Relaxed surfaces of Nb2Al7Zn (Amm2)

Miller indices refer to the conventional cell with roughly a = 3.9 Å, b = 3.9 Å, c = 21.2 Å. A slab's termination, or an adsorbate's site, needn't be the most stable one. Unless it was free, the lattice is the bulk crystal's, which may come from another functional.

A (001) slab with H added as an adsorbate (Al14HNb4Zn2), relaxed in RPBE with the first 12 atoms held:
21
Lattice="3.8679 3.9357 0 -3.8679 3.9357 0 0 0 23.4611" pbc="T T F"
Zn 0 0 6.188
Al -1.934 1.968 6.211
Al 1.934 1.968 6.211
Zn 0 3.936 6.188
Nb 0 1.968 8.343
Al -1.934 3.936 8.272
Al 1.934 3.936 8.272
Nb 0 5.904 8.343
Al 0 0 10.47
Al -1.934 1.968 10.473
Al 1.934 1.968 10.473
Al 0 3.936 10.47
Nb 1.925 3.925 12.597
Al 0.023 5.926 12.626
Al -0.001 1.966 12.677
Nb -1.918 3.95 12.739
Al 1.966 2.056 14.804
Al 0.087 3.979 14.797
Al 3.821 3.971 14.781
Al 1.956 5.875 14.781
H 0.974 2.994 15.998

A (001) slab with H added as an adsorbate (Al14HNb4Zn2), relaxed in RPBE with the first 12 atoms held:
21
Lattice="3.8679 3.9357 0 -3.8679 3.9357 0 0 0 23.4611" pbc="T T F"
Al 0 0 6.176
Al -1.934 1.968 6.171
Al 1.934 1.968 6.171
Al 0 3.936 6.176
Al 0 1.968 8.326
Nb -1.934 3.936 8.287
Nb 1.934 3.936 8.287
Al 0 5.904 8.326
Al 0 0 10.492
Al -1.934 1.968 10.488
Al 1.934 1.968 10.488
Al 0 3.936 10.492
Al 1.941 3.929 12.581
Nb -0.007 5.895 12.613
Nb 0.002 1.964 12.682
Al -1.944 3.919 12.702
Al 1.965 2.082 14.712
Zn 0.071 3.962 14.664
Zn -3.859 3.929 14.792
Al 1.919 5.836 14.767
H -2.441 3.097 15.897

A (001) slab with N added as an adsorbate (Al14NNb4Zn2), relaxed in RPBE with the first 12 atoms held:
21
Lattice="3.8679 3.9357 0 -3.8679 3.9357 0 0 0 23.4611" pbc="T T F"
Zn 0 0 6.188
Al -1.934 1.968 6.211
Al 1.934 1.968 6.211
Zn 0 3.936 6.188
Nb 0 1.968 8.343
Al -1.934 3.936 8.272
Al 1.934 3.936 8.272
Nb 0 5.904 8.343
Al 0 0 10.47
Al -1.934 1.968 10.473
Al 1.934 1.968 10.473
Al 0 3.936 10.47
Al 0.001 1.968 12.501
Al 0 5.905 12.631
Nb -1.932 3.936 12.7
Nb 1.934 3.937 12.697
Al 0 3.992 14.762
Al -1.904 5.905 14.763
Al 1.899 5.902 14.767
Al -0.001 7.81 14.76
N -0.004 5.9 15.44
